Relaxed surfaces of La6Ir2O (P21/c)

Miller indices refer to the conventional cell with roughly a = 6.6 Å, b = 7.4 Å, c = 12.0 Å, beta = 122.1°. A slab's termination, or an adsorbate's site, needn't be the most stable one. Unless it was free, the lattice is the bulk crystal's, which may come from another functional.

A (001) slab with La4 beyond the crystal's formula (8 Ir, 28 La and 4 O atoms), relaxed in r2SCAN:
40
Lattice="7.3181 0 0 0 13.4259 0 0 0 27.2012" pbc="T T F"
La 4.917 0.937 8.072
La 1.477 1.979 8.237
O 3.837 2.942 8.697
La 2.444 11.833 9.067
La 6.067 4.28 9.162
La 2.644 5.124 9.171
La 6.141 10.817 9.167
Ir 4.57 12.788 10.588
Ir 0.896 3.355 10.757
La 3.233 8.693 11.019
Ir 0.823 10.3 11.041
Ir 4.521 5.863 11.141
La 7.054 0.502 11.175
La 3.442 2.17 11.19
La 6.971 7.354 11.225
La 2.391 11.976 12.82
La 6.16 4.22 12.916
La 2.33 5.27 12.882
La 6.128 10.961 12.858
O 0 6.362 13.601
O 0 13.075 13.601
La 1.19 1.763 14.343
La 4.988 7.455 14.319
La 1.158 8.504 14.285
La 4.927 0.748 14.381
La 0.347 5.37 15.976
La 3.877 10.554 16.011
La 0.264 12.222 16.026
Ir 2.797 6.861 16.06
Ir 6.495 2.425 16.161
La 4.086 4.031 16.182
Ir 6.422 9.369 16.444
Ir 2.749 13.362 16.614
La 1.177 1.907 18.034
La 4.674 7.6 18.03
La 1.251 8.444 18.039
La 4.874 0.891 18.134
O 3.481 9.782 18.505
La 5.841 10.745 18.965
La 2.401 11.787 19.129

A (001) slab with La4O2 beyond the crystal's formula (8 Ir, 28 La and 6 O atoms), relaxed in r2SCAN:
42
Lattice="7.3181 0 0 0 13.4259 0 0 0 27.2012" pbc="T T F"
La 4.833 0.986 8.048
La 1.386 1.913 8.354
O 3.782 2.955 8.731
O 3.822 9.863 8.934
La 2.307 11.585 8.932
La 5.855 10.836 9.139
La 6.029 4.292 9.215
La 2.578 5.059 9.202
Ir 4.334 12.949 10.469
Ir 0.844 3.32 10.836
La 3.235 8.673 10.81
Ir 0.761 10.244 11.088
La 6.941 0.485 11.228
Ir 4.496 5.828 11.173
La 6.941 7.335 11.225
La 3.454 2.211 11.255
La 2.4 12.002 12.694
La 2.304 5.241 12.914
La 6.13 10.932 12.865
La 6.159 4.209 12.973
O 0 6.362 13.601
O 0 13.075 13.601
La 1.159 8.515 14.228
La 1.188 1.792 14.336
La 5.014 7.483 14.287
La 4.918 0.722 14.507
La 3.864 10.513 15.946
La 0.377 5.389 15.976
Ir 2.822 6.896 16.028
La 0.377 12.239 15.973
Ir 6.557 2.48 16.113
La 4.083 4.051 16.392
Ir 6.474 9.404 16.366
Ir 2.984 13.201 16.732
La 4.741 7.665 18
La 1.289 8.432 17.986
La 1.463 1.888 18.062
La 5.011 1.14 18.27
O 3.496 2.861 18.267
O 3.536 9.769 18.47
La 5.932 10.811 18.847
La 2.485 11.738 19.153

A (001) slab with La6O2 beyond the crystal's formula (8 Ir, 30 La and 6 O atoms), relaxed in r2SCAN:
44
Lattice="6.713 0 0 0 14.6362 0 0 0 27.2012" pbc="T T F"
La 5.918 4.764 8.001
La 5.909 11.652 8.032
La 5.032 1.225 8.239
O 4.081 3.576 8.635
La 1.868 2.349 8.9
O 3.983 11.119 8.934
La 2.22 9.531 9.102
La 2.555 13.205 9.113
La 2.757 5.845 9.408
Ir 0.663 4.449 10.505
Ir 0.709 11.566 10.496
Ir 3.379 0.723 10.797
La 6.194 7.1 11.011
La 4.704 3.274 11.18
La 6.17 14.189 11.204
La 4.736 10.739 11.315
Ir 3.346 8.098 11.376
La 1.378 2.286 12.614
La 1.436 9.637 12.793
La 2.471 13.448 12.859
La 2.422 6.044 12.994
O 0.351 0 13.601
O 0.351 7.318 13.601
La 4.993 8.592 14.207
La 4.944 1.189 14.342
La 5.979 4.999 14.409
La 6.037 12.35 14.587
Ir 4.069 6.538 15.825
La 2.679 3.897 15.886
La 1.245 0.447 15.997
La 2.711 11.362 16.021
La 1.22 7.536 16.19
Ir 4.036 13.913 16.404
Ir 6.706 3.07 16.705
Ir 0.039 10.187 16.697
La 4.658 8.792 17.793
La 4.86 1.431 18.088
La 5.195 5.106 18.099
O 3.432 3.518 18.267
La 5.547 12.287 18.302
O 3.334 11.06 18.567
La 2.382 13.411 18.962
La 1.506 2.984 19.169
La 1.496 9.872 19.201

A (001) slab with La4O beyond the crystal's formula (4 Ir, 16 La and 3 O atoms), relaxed in r2SCAN:
23
Lattice="6.713 0 0 0 7.3181 0 0 0 27.2012" pbc="T T F"
La 5.767 4.819 8.059
La 4.749 1.345 8.253
O 3.879 3.684 8.68
La 1.604 2.409 9.044
La 2.454 5.93 9.082
Ir 0.62 4.496 10.701
Ir 3.246 0.797 10.828
La 4.548 3.363 11.205
La 6.089 6.978 11.209
La 1.38 2.35 12.76
La 2.446 6.162 12.832
O 0.351 0 13.601
La 4.969 1.156 14.369
La 6.035 4.968 14.441
La 1.326 0.341 15.992
La 2.867 3.955 15.996
Ir 4.169 6.521 16.373
Ir 0.081 2.822 16.501
La 4.961 1.388 18.119
La 5.811 4.909 18.157
O 3.536 3.634 18.521
La 2.666 5.973 18.949
La 1.648 2.499 19.143

A (001) slab with La2 beyond the crystal's formula (8 Ir, 26 La and 4 O atoms), relaxed in r2SCAN:
38
Lattice="6.713 0 0 0 14.6362 0 0 0 27.2012" pbc="T T F"
La 2.842 6.333 7.91
O 0.931 6.958 8.809
La 5.753 8.489 9.053
La 5.213 1.13 9.341
La 6.362 4.863 9.3
La 6.318 12.176 9.354
Ir 4.297 6.45 10.404
La 1.668 0.348 11.045
Ir 4.49 13.738 10.989
La 3.064 3.892 11.102
La 1.722 7.628 11.109
La 3.125 11.282 11.123
Ir 0.223 10.159 11.206
Ir 0.172 2.791 11.319
La 5.022 8.58 12.78
La 5.059 1.337 12.924
La 5.997 4.913 12.946
La 6.007 12.217 13.031
O 3.883 3.659 13.601
O 3.883 10.977 13.601
La 1.758 9.738 14.171
La 1.768 2.405 14.255
La 2.707 5.981 14.277
La 2.744 13.375 14.421
Ir 0.881 4.527 15.882
Ir 0.829 11.795 15.996
La 4.702 3.426 16.099
La 4.64 10.672 16.078
La 6.044 14.326 16.092
La 6.097 6.97 16.157
Ir 3.276 8.216 16.212
Ir 3.469 0.868 16.797
La 1.448 9.779 17.847
La 1.404 2.456 17.901
La 2.553 6.188 17.86
La 2.013 13.465 18.148
O 0.122 0.36 18.392
La 4.923 0.985 19.291

A (001) slab (8 Ir, 24 La and 4 O atoms), relaxed in r2SCAN:
36
Lattice="7.3181 0 0 0 13.4259 0 0 0 25.8038" pbc="T T F"
O 3.953 3.295 8.249
La 2.595 5.073 8.52
La 6.068 4.067 8.587
La 6.28 10.808 8.641
La 2.604 11.702 8.646
La 3.297 1.896 9.992
La 3.373 8.696 10.288
Ir 0.862 3.431 10.442
Ir 4.578 12.476 10.387
La 7.049 0.487 10.48
Ir 4.514 6.016 10.455
La 6.979 7.221 10.458
Ir 0.887 10.064 10.482
La 2.353 5.17 12.214
La 6.096 4.246 12.265
La 6.1 10.942 12.321
La 2.368 11.846 12.31
O 0 6.362 12.902
O 0 13.075 12.902
La 4.95 0.878 13.494
La 1.218 1.782 13.482
La 1.222 8.478 13.539
La 4.965 7.554 13.59
Ir 6.431 2.66 15.322
La 0.339 5.503 15.346
Ir 2.804 6.709 15.349
La 0.269 12.237 15.324
Ir 2.74 0.248 15.417
Ir 6.456 9.293 15.362
La 3.945 4.028 15.515
La 4.021 10.828 15.812
La 4.714 1.022 17.158
La 1.038 1.916 17.163
La 1.25 8.657 17.217
La 4.723 7.651 17.284
O 3.365 9.429 17.555

A (001) slab with Ir2La6 beyond the crystal's formula (6 Ir, 18 La and 2 O atoms), relaxed in r2SCAN:
26
Lattice="6.713 0 0 0 7.3181 0 0 0 29.626" pbc="T T F"
La 1.808 2.589 7.988
La 2.862 6.263 8.003
La 4.955 3.299 9.69
Ir 1.131 4.549 9.712
Ir 3.497 0.863 9.838
La 6.396 7.002 9.809
La 1.656 2.344 11.625
La 2.617 6.079 11.673
O 0.449 7.269 12.227
La 5.069 1.162 12.929
La 6.036 4.875 12.944
La 1.315 0.286 14.703
Ir 4.174 6.423 14.735
Ir 0.06 2.764 14.891
La 2.919 3.945 14.923
La 4.911 1.216 16.682
La 5.878 4.821 16.697
O 3.785 3.61 17.399
La 1.617 2.42 17.954
La 2.578 6.003 18.001
La 4.551 3.343 19.817
Ir 0.737 4.522 19.788
Ir 3.103 0.89 19.914
La 5.992 6.958 19.936
La 1.372 2.604 21.623
La 2.426 6.248 21.638

A (001) slab with Ir4La16 beyond the crystal's formula (12 Ir, 40 La and 4 O atoms), relaxed in r2SCAN:
56
Lattice="7.3181 0 0 0 13.4259 0 0 0 32.2831" pbc="T T F"
La 2.286 5.047 8.131
La 5.965 3.836 8.201
La 4.875 7.434 9.097
La 1.215 1.463 9.169
La 1.179 8.439 9.205
La 4.847 0.425 9.256
Ir 2.781 6.453 10.638
Ir 6.405 2.41 10.717
La 0.43 11.769 11.036
La 0.303 5.239 11.104
Ir 6.483 8.913 11.097
Ir 2.842 13.36 11.14
La 3.9 3.596 11.218
La 4.013 10.421 11.162
La 4.899 0.644 12.941
La 1.278 1.627 12.929
La 4.856 7.326 12.857
La 1.347 8.338 12.893
O 3.713 9.45 13.522
O 3.701 2.735 13.658
La 6.061 10.624 14.228
La 2.504 11.581 14.237
La 6.056 3.945 14.329
La 2.534 4.884 14.313
La 3.349 1.858 16.046
La 3.372 8.552 15.991
Ir 0.869 9.823 16.07
Ir 4.521 12.424 16.106
La 7.008 0.271 16.237
Ir 0.862 3.131 16.177
Ir 4.528 5.732 16.213
La 7.031 7.002 16.292
La 6.163 3.973 18.047
La 6.193 10.67 17.97
La 2.397 11.61 17.954
La 2.402 4.93 18.055
O 0.042 12.819 18.626
O 0.054 6.105 18.761
La 1.24 1.484 19.342
La 4.937 0.501 19.354
La 5.007 7.217 19.39
La 1.197 8.228 19.426
Ir 6.501 2.194 21.143
La 0.354 5.133 21.121
La 0.241 11.958 21.065
La 4.089 3.785 21.247
Ir 2.824 6.642 21.186
La 3.962 10.316 21.179
Ir 6.44 9.102 21.645
Ir 2.746 13.145 21.567
La 1.188 1.703 23.027
La 4.875 0.665 23.114
La 4.838 7.115 23.078
La 1.216 8.12 23.186
La 2.306 11.718 24.083
La 5.945 10.508 24.153

A (12-2) slab (16 Ir, 48 La and 8 O atoms), relaxed in r2SCAN+rVV10 with the first 26 atoms held:
72
Lattice="12.2997 0 0 -4.703 13.1322 0 0 0 27.4897" pbc="T T F"
La 1.295 5.233 11.517
Ir 8.155 6.301 11.683
La 4.454 6.971 11.685
La 7.451 9.314 11.839
La -1.056 11.429 12.071
La 9.293 1.389 12.341
La 1.301 8.751 12.684
Ir 5.592 1.649 12.957
Ir 5.803 11.994 12.993
La 10.094 4.892 13.267
La 2.102 12.254 13.61
La 0.152 2.213 13.879
La 3.945 4.329 14.112
La 6.941 6.672 14.266
Ir 3.24 7.341 14.268
La -2.2 8.41 14.434
O 9.948 2.529 14.49
O 7.597 9.095 14.49
La 5.094 9.78 14.546
Ir -0.346 10.849 14.712
La -4.048 11.518 14.714
La 3.652 0.729 14.869
La 7.445 2.845 15.101
La 0.792 5.936 15.37
La 9.802 0.166 15.713
Ir 9.39 6.196 15.987
La 0.253 6.316 7.821
La 6.93 10.8 8.089
La 9.366 0.463 8.265
La 4.06 8.191 8.269
Ir 3.944 11.008 8.338
La -1.76 12.016 8.258
La 0.581 2.064 8.518
O 6.876 13.108 8.499
O -1.723 6.199 8.808
La 3.868 4.317 8.903
Ir 3.344 1.525 9.086
La 7.521 6.794 9.169
La 1.139 10.077 9.25
La 9.88 4.14 9.712
Ir 1.805 7.467 9.934
Ir -3.17 10.452 9.993
La 5.988 0.428 10.206
La -1.655 7.845 10.524
La 4.008 10.818 11.008
La 7.657 12.873 11.013
Ir -0.442 2.816 11.229
La 6.284 3.871 11.426
O 3.747 4.487 11.361
O 1.47 11.228 11.403
La 2.91 2.099 11.577
Ir 2.16 3.313 16.236
La 1.593 9.407 16.184
La 10.639 3.749 16.608
La 4.106 6.766 16.745
La 7.416 8.903 17.079
Ir 4.169 10.15 17.322
Ir 7.548 11.739 17.271
O 4.437 0.371 17.461
La -1.527 11.412 17.53
O 1.696 7.003 17.595
La 0.643 1.289 17.653
Ir 7.97 2.241 17.665
La 4.582 2.59 17.874
La 7.547 5.213 17.872
La 1.91 12.551 17.873
La -0.888 7.451 18.113
La 1.535 4.809 18.569
Ir 0.329 9.895 18.788
La 5.595 11.492 19.117
La 2.649 8.674 19.322
La 9.235 2.194 19.833

A (21-1) slab (16 Ir, 48 La and 8 O atoms), relaxed in r2SCAN+rVV10 with the first 30 atoms held:
72
Lattice="12.4558 0 0 -3.7481 13.4359 0 0 0 27.3366" pbc="T T F"
La -0.511 9.328 11.506
La 2.021 3.944 11.889
La 4.636 10.493 11.977
La 8.493 1.005 12.05
La 10.874 4.22 12.095
Ir -0.055 6.561 12.153
Ir 4.702 4.912 12.26
La 6.229 7.253 12.318
La 0.011 0.979 12.436
La 8.61 10.468 12.362
La 2.625 7.528 12.523
La 5.157 2.144 12.906
Ir 1.907 10.519 12.892
La -0.783 12.396 13.578
O 0.195 3.17 13.668
O -1.679 9.888 13.668
La 9.881 7.38 13.759
La 7.689 4.195 14.431
Ir 7.191 9.256 14.444
La 6.473 12.247 14.813
La 0.38 5.36 14.901
La 0.488 9.307 14.974
La 2.869 12.523 15.019
Ir 8.144 1.428 15.077
La 1.973 2.12 15.242
Ir -3.302 13.214 15.184
La 4.354 5.335 15.286
La 10.825 2.395 15.447
La 4.462 9.282 15.36
La -2.847 10.447 15.83
La 9.298 4.604 7.786
O 10.707 6.162 8.431
La 7.515 0.96 8.605
La 6.275 9.066 8.746
Ir 7.081 6.304 9.052
La 0.318 6.061 9.248
La 2.755 9.525 9.16
La -0.007 2.195 9.269
La -1.87 12.205 9.316
La 4.072 2.154 9.484
La 4.347 6.141 9.47
Ir 4.261 11.787 9.502
Ir 8.613 10.317 9.637
La 6.846 12.662 9.58
Ir 9.687 2.439 9.803
La 9.366 7.487 9.931
O 6.265 1.577 10.594
O 4.406 8.347 10.624
La 7.194 4.063 10.67
La 1.62 12.507 10.876
Ir 2.702 0.918 11.359
Ir 10.113 5.471 15.921
La 7.484 7.26 16.453
La 5.658 2.266 16.591
O 6.602 4.754 16.718
O 4.656 11.451 16.725
La -0.282 12.319 17.34
Ir 3.222 3.905 17.56
Ir 0.548 9.581 17.656
La 8.788 4.176 17.809
La 2.26 7.178 17.837
Ir 4.94 8.004 17.847
La -0.039 0.236 17.92
La 8.546 0.24 17.865
La -1.364 7.532 18.189
La 6.339 10.285 18.188
Ir 5.732 0.112 18.333
La 0.52 3.96 18.447
La 2.846 10.807 18.603
La 5.405 5.378 18.748
O 0.309 6.146 18.72
La 3.818 1.847 19.513

A (11-2) slab (24 Ir, 72 La and 12 O atoms), relaxed in r2SCAN+rVV10:
108
Lattice="12.2997 0 0 -4.703 18.2071 0 0 0 28.7515" pbc="T T F"
La -1.646 9.087 7.645
La -0.003 4.782 8.146
O -2.484 11.108 8.121
La 6.236 0.204 8.19
La 3.757 14.149 8.236
La 7.588 11.491 8.414
La 3.848 3.416 8.622
La 2.934 7.119 8.876
La 7.505 15.701 8.94
Ir -0.29 7.513 9.412
La 6.524 8.008 9.44
Ir 3.171 16.769 9.501
La -2.095 17.741 9.727
La 10.028 0.585 9.761
La 9.303 5.817 9.824
Ir 1.977 12.737 9.828
Ir 10.665 3.493 9.88
La -1.611 12.32 9.934
La 0.706 15.126 9.896
O 7.536 17.9 9.904
O 3.355 8.974 10.089
La 1.171 9.954 10.25
La 7.005 3.218 10.251
Ir 5.314 5.81 10.317
Ir 4.612 1.555 10.436
Ir -2.774 15.008 10.618
La 4.44 11.179 10.73
La 0.722 2.158 10.883
Ir 7.478 10.493 10.877
La 0.112 5.997 11.61
La 9.884 8.768 11.666
La 3.972 15.156 11.657
La 7.465 13.343 11.9
La 1.691 17.977 11.867
La 3.684 4.369 12.028
O 9.863 6.224 12.207
La 3.946 7.984 12.328
O 1.402 15.351 12.329
La 7.765 17.098 12.366
La 9.832 3.451 12.594
La 1.429 12.704 12.605
La 7.361 6.26 12.812
La -1.05 15.413 12.992
La 3.157 1.052 13.263
Ir 3.55 10.764 13.436
Ir -0.349 1.608 13.548
La 6.81 10.146 13.513
Ir 2.091 6.488 13.933
La 0.82 9.046 14.049
La -2.153 11.679 13.953
Ir 5.8 15.602 13.973
La 9.434 0.007 14.144
La 6.359 2.697 14.122
O 3.798 3.28 14.376
O 7.597 12.384 14.376
La 1.237 3.863 14.629
La 10.462 6.553 14.608
La 2.074 15.721 14.703
Ir 5.506 0.072 14.819
Ir 9.394 9.165 14.778
La 5.046 13.088 14.799
Ir 7.946 4.952 15.204
La 8.383 14.621 15.238
Ir -0.656 14.004 15.316
La 4.439 5.508 15.489
La 3.944 9.354 15.76
La 0.235 0.3 15.939
La 1.464 12.063 16.147
La 10.065 3.109 16.158
La 7.428 7.669 16.386
O 1.491 9.416 16.422
La -1.053 16.784 16.424
O 10.034 0.336 16.544
La 3.913 2.191 16.724
La 1.203 6.79 16.884
La 7.728 11.424 16.852
La 7.485 0.563 17.142
La -1.078 9.611 17.095
La 5.31 15.999 17.086
La 6.875 4.402 17.869
Ir 7.716 14.274 17.874
La -1.547 13.588 18.022
Ir 5.667 9.759 18.133
Ir 2.985 5.005 18.316
Ir 2.283 0.75 18.435
La 0.592 3.342 18.5
La 1.723 14.813 18.502
O -0.461 15.793 18.662
O 7.657 6.867 18.847
La 4.505 12.448 18.817
La 10.594 0.743 18.927
Ir 9.231 3.067 18.871
La 2.188 9.641 18.855
Ir 0.917 12.03 18.924
La 9.868 5.975 18.991
La 4.989 7.026 19.025
Ir -0.277 7.999 19.25
La -3.63 16.759 19.312
Ir 3.183 17.255 19.34
La 7.688 9.066 19.811
La -0.04 17.648 19.876
La 3.749 3.144 20.129
La 7.605 13.276 20.338
La -0.863 10.618 20.516
La 7.6 1.778 20.606
La 1.36 6.356 20.561
O 5.378 13.659 20.63
La 4.54 15.68 21.106

A (110) slab (24 Ir, 72 La and 12 O atoms), relaxed in r2SCAN+rVV10:
108
Lattice="11.8978 0 0 4.8618 18.4311 0 0 0 29.0297" pbc="T T F"
La 9.695 1.443 7.853
La 6.534 11.019 8.241
La 4.39 6.607 8.262
La 12.629 15.782 8.267
O 11.523 0.437 8.487
La 9.218 14.171 8.581
La 12.713 5.102 8.699
La 13.346 8.484 9.18
La 9.764 17.635 9.195
La 1.527 1.133 9.547
Ir 8.124 0.116 9.575
Ir 4.923 9.403 9.566
La 10.079 10.239 9.649
La 15.741 17 9.787
La 7.48 7.794 9.87
Ir 6.13 5.432 9.954
O 2.508 6.44 9.954
Ir 14.393 14.591 9.994
O 10.788 15.511 9.959
La 6.808 2.61 10.22
La 3.351 11.796 10.21
La 9.535 4.957 10.305
Ir 10.782 7.674 10.444
La 5.954 14.169 10.352
Ir 8.432 12.546 10.495
Ir 7.276 17.047 10.639
La 11.97 13.239 10.817
Ir 12.272 3.595 10.887
La 3.578 4.126 10.879
La 4.049 7.792 11.628
La 12.374 16.928 11.651
La 10.063 1.645 11.751
La 6.506 10.8 11.857
La 12.696 6.36 12.012
La 9.115 15.479 11.956
O 8.371 3.42 12.086
O 4.809 12.644 12.139
La 4.186 0.562 12.621
La 12.541 9.782 12.599
La 6.695 5.258 12.724
La 14.999 14.452 12.741
La 5.748 17.452 13.133
La 9.326 8.224 13.167
La 9.678 11.963 13.414
La 1.34 2.799 13.51
Ir 4.489 3.461 13.457
Ir 12.809 12.708 13.494
La 9.924 4.485 14.016
La 7.235 1.986 14.103
La 3.67 11.223 14.11
La 6.34 13.694 14.053
Ir 2.759 8.537 14.263
Ir 11.143 17.754 14.332
O 2.431 0.586 14.515
O 10.811 9.802 14.515
Ir 10.479 1.85 14.698
Ir 6.965 11.067 14.766
La 6.053 8.381 14.92
La 14.386 17.618 14.927
La 3.384 5.909 14.977
La 11.698 15.119 15.014
Ir 8.813 6.895 15.536
La 8.383 16.805 15.519
La 11.943 7.641 15.615
Ir 5.235 16.143 15.573
La 3.975 2.151 15.897
La 12.295 11.38 15.863
La 6.623 5.152 16.288
La 14.926 14.346 16.306
La 0.675 0.611 16.409
La 9.081 9.822 16.431
O 4.914 6.96 16.891
O 13.251 16.184 16.943
La 8.925 13.244 17.017
La 12.506 4.125 17.074
La 3.218 8.804 17.173
La 11.558 17.959 17.279
La 9.247 2.676 17.378
La 5.674 11.812 17.402
Ir 9.349 16.009 18.143
La 9.652 6.365 18.213
La 6.145 15.478 18.151
Ir 2.448 2.557 18.391
Ir 13.19 7.058 18.535
Ir 10.84 11.93 18.586
La 3.769 5.435 18.678
La 12.087 14.647 18.724
La 6.373 7.808 18.82
La 14.813 16.994 18.81
Ir 7.229 5.013 19.036
O 10.834 4.092 19.071
O 7.215 13.164 19.075
Ir 15.492 14.172 19.076
La 5.88 2.604 19.243
La 14.141 11.81 19.16
La 11.542 9.365 19.381
La 3.335 0.039 19.482
Ir 8.636 1.057 19.455
Ir 4.801 10.201 19.463
La 11.857 1.969 19.835
La 8.275 11.12 19.849
La 8.908 14.502 20.331
La 12.404 5.433 20.449
O 5.236 0.736 20.543
La 8.992 3.822 20.763
La 3.19 8.585 20.788
La 5.333 12.997 20.768
La 11.927 18.161 21.177

A (21-2) slab (16 Ir, 48 La and 8 O atoms), relaxed in r2SCAN+rVV10 with the first 33 atoms held:
72
Lattice="10.1061 0 0 0.2406 16.009 0 0 0 27.7371" pbc="T T F"
Ir 2.605 6.64 11.701
La 2.983 13.424 11.725
La 0.814 4.397 11.845
La 4.567 4.536 11.773
La 2.671 9.435 11.754
La 9.74 11.334 12.325
La 5.987 11.478 12.267
La 4.6 0.67 12.448
La 0.847 0.815 12.39
O 5.414 14.079 12.357
La 6.02 7.613 12.941
La 9.773 7.751 12.869
La 7.916 2.714 12.96
Ir 7.982 5.508 13.013
La 7.845 14.734 12.99
O 0.241 2.763 13.87
Ir 7.778 9.901 13.868
Ir 3.05 11.634 13.871
Ir 2.605 0.017 14.726
La 2.983 6.8 14.749
La 2.671 2.812 14.779
La 4.808 13.922 14.798
La 1.055 13.783 14.87
La 9.74 4.71 15.349
La 5.987 4.855 15.291
O 5.414 7.456 15.382
La 1.087 10.201 15.414
La 4.84 10.056 15.472
La 9.773 1.128 15.894
La 6.02 0.99 15.966
La 7.845 8.111 16.014
La 8.156 12.1 15.985
Ir 8.223 14.894 16.038
La 2.821 15.891 8.435
O 0.346 0.049 8.471
Ir 2.799 9.148 8.452
La 4.74 11.122 8.592
La 2.911 4.014 8.711
La 0.996 11.073 8.721
Ir 3.067 13.248 9.063
La 9.621 1.967 9.237
O 5.135 4.726 9.347
La 5.789 2.173 9.404
La 4.574 7.218 9.351
La 0.884 7.434 9.393
La 9.748 14.312 9.693
La 6.081 14.26 9.893
La 7.992 9.434 9.954
La 7.528 5.299 10.131
Ir 7.843 12.082 10.078
Ir 2.867 2.155 10.6
Ir 7.694 0.545 10.929
O 0.205 9.379 10.855
Ir 3.097 4.993 16.841
O 0.547 12.152 16.883
Ir 7.701 3.282 17.072
La 3.028 0.24 17.608
Ir 2.892 9.377 17.627
La 2.883 12.081 17.778
La 1.117 7.236 17.937
La 4.802 7.26 17.851
La 1.019 3.571 18.221
O 5.454 0.785 18.387
La 4.841 3.362 18.435
La 9.965 14.066 18.35
La 6.279 14.312 18.404
Ir 8.18 8.216 18.688
La 7.719 1.491 19.025
La 8.052 5.549 19.044
La 9.974 10.446 19.048
La 6.261 10.306 19.086
Ir 8.038 12.336 19.252

A (122) slab (20 Ir, 60 La and 10 O atoms), relaxed in r2SCAN+rVV10:
90
Lattice="13.9489 0 0 -2.2007 15.0107 0 0 0 27.0395" pbc="T T F"
La 4.923 0.789 7.856
La 3.193 8.636 8.02
La -2.064 14.198 8.003
La -0.726 6.378 8.062
Ir 0.788 14.129 8.168
La 8.248 2.119 8.537
La 1.631 2.765 8.625
La 0.085 11.364 8.921
O 11.212 6.716 9.183
O 4.214 7.078 9.219
La 5.222 4.852 9.269
La 9.036 7.375 9.293
Ir 0.803 8.608 9.287
La 6.501 11.178 9.348
Ir 8.032 4.718 9.599
La 8.298 14.334 9.581
La 3.276 12.766 9.656
Ir 5.105 14.945 9.708
La 10.135 11.216 10.014
Ir -0.019 4.406 10.133
La 10.887 4.422 10.215
La 2.068 6.329 10.559
Ir 11.258 13.828 10.59
La 0.297 14.638 10.788
La 12.485 8.042 10.928
O 8.025 12.258 10.944
O 1.124 12.164 11.078
La 5.421 7.829 11.162
La 13.188 1.76 11.279
Ir 4.868 10.749 11.465
La 5.817 1.728 11.59
La 2.05 9.945 11.709
La 6.021 13.356 12.121
La 2.583 3.188 12.201
La 7.679 4.932 12.255
Ir 4.651 5.308 12.254
La 9.398 1.688 12.396
Ir 10.896 9.89 12.523
La -1.087 11.861 12.51
La 7.86 10.054 12.57
La 9.539 13.518 12.81
La -0.553 5.006 12.957
Ir 10.644 4.369 13.224
La 2.277 13.153 13.33
O 0.346 2.744 13.52
O 7.321 2.744 13.52
La 10.164 7.345 13.709
Ir 3.998 1.119 13.815
La 1.245 0.481 14.083
La 2.901 6.981 14.229
La -0.421 8.637 14.529
La 4.581 10.444 14.469
Ir 1.545 10.608 14.516
La 5.243 3.799 14.644
Ir 9.99 0.179 14.785
La 6.962 0.555 14.785
La 12.059 2.299 14.838
La 6.42 7.142 14.918
La 10.391 10.554 15.33
La 8.825 3.76 15.45
Ir 7.573 9.749 15.574
La 1.453 3.728 15.761
La 7.02 12.669 15.877
O 11.316 8.334 15.961
O 4.416 8.24 16.095
La -0.044 12.456 16.111
La 12.144 5.86 16.252
Ir 1.183 6.671 16.449
La 10.372 14.169 16.481
La 3.755 1.065 16.824
Ir 0.711 1.082 16.906
La 2.306 9.282 17.026
Ir 7.335 5.553 17.331
Ir 6.609 0.77 17.44
La 9.165 7.732 17.384
La 4.143 6.164 17.459
La 5.94 9.32 17.691
La 3.405 13.123 17.746
La 9.419 0.635 17.771
Ir 11.638 11.89 17.752
O 8.227 13.42 17.82
O 1.229 13.782 17.857
La 12.355 9.134 18.118
La 13.011 2.722 18.415
La 6.394 3.368 18.502
Ir 11.652 6.369 18.871
La 0.556 6.3 19.037
La 9.248 11.862 19.019
La -0.782 14.12 18.978
La 9.718 4.698 19.184

A (11-3) slab (12 Ir, 36 La and 6 O atoms), relaxed in r2SCAN+rVV10 with the first 18 atoms held:
54
Lattice="9.8642 0 0 0.6383 14.279 0 0 0 25.3218" pbc="T T F"
La 0.948 1.271 11.328
La 9.599 8.32 11.335
La 4.817 12.637 11.294
La 7.667 3.395 11.617
La 4.99 5.816 11.612
Ir 7.667 6.37 12.199
Ir 2.239 6.964 12.372
La 3.206 9.662 12.581
O 5.374 3.473 12.661
O 5.694 10.612 12.661
La 8.182 11.562 12.741
Ir 9.148 14.26 12.95
Ir 3.082 0.576 13.123
La 5.759 1.129 13.709
La 3.082 3.55 13.705
La 9.801 5.675 13.994
La 6.57 8.587 14.027
La 1.788 12.904 13.987
La 4.314 4.151 7.706
La 9.41 3.415 7.83
La 8.953 9.581 7.838
La 1.867 0.281 7.939
La 5.696 12.007 7.913
Ir 2.12 2.807 9.007
La 2.812 8.311 9.007
Ir 6.641 3.38 9.078
La 7.465 6.111 9.192
O 0.743 9.342 9.235
O 0.96 13.959 9.441
Ir 3.785 10.749 9.641
Ir 7.843 11.534 9.603
La 7.793 0.056 9.776
La 1.05 11.671 10.066
La 4.467 2.075 10.5
La 6.257 9.423 10.518
La 1.349 5.121 10.578
La 9.4 1.824 14.743
La 6.282 4.87 14.821
La 5.13 11.801 14.803
La 0.473 9.553 15.255
La 2.956 6.889 15.546
Ir 3.544 9.691 15.719
Ir 7.602 10.475 15.681
O 0.563 7.265 15.88
La 3.284 0.834 16.13
O 0.78 11.882 16.087
Ir 4.108 3.566 16.243
Ir 8.629 4.138 16.314
La 8.575 12.913 16.315
La 8.882 6.664 17.383
La 5.691 9.217 17.408
La 1.339 3.53 17.492
La 2.434 11.643 17.484
La 6.435 2.794 17.616
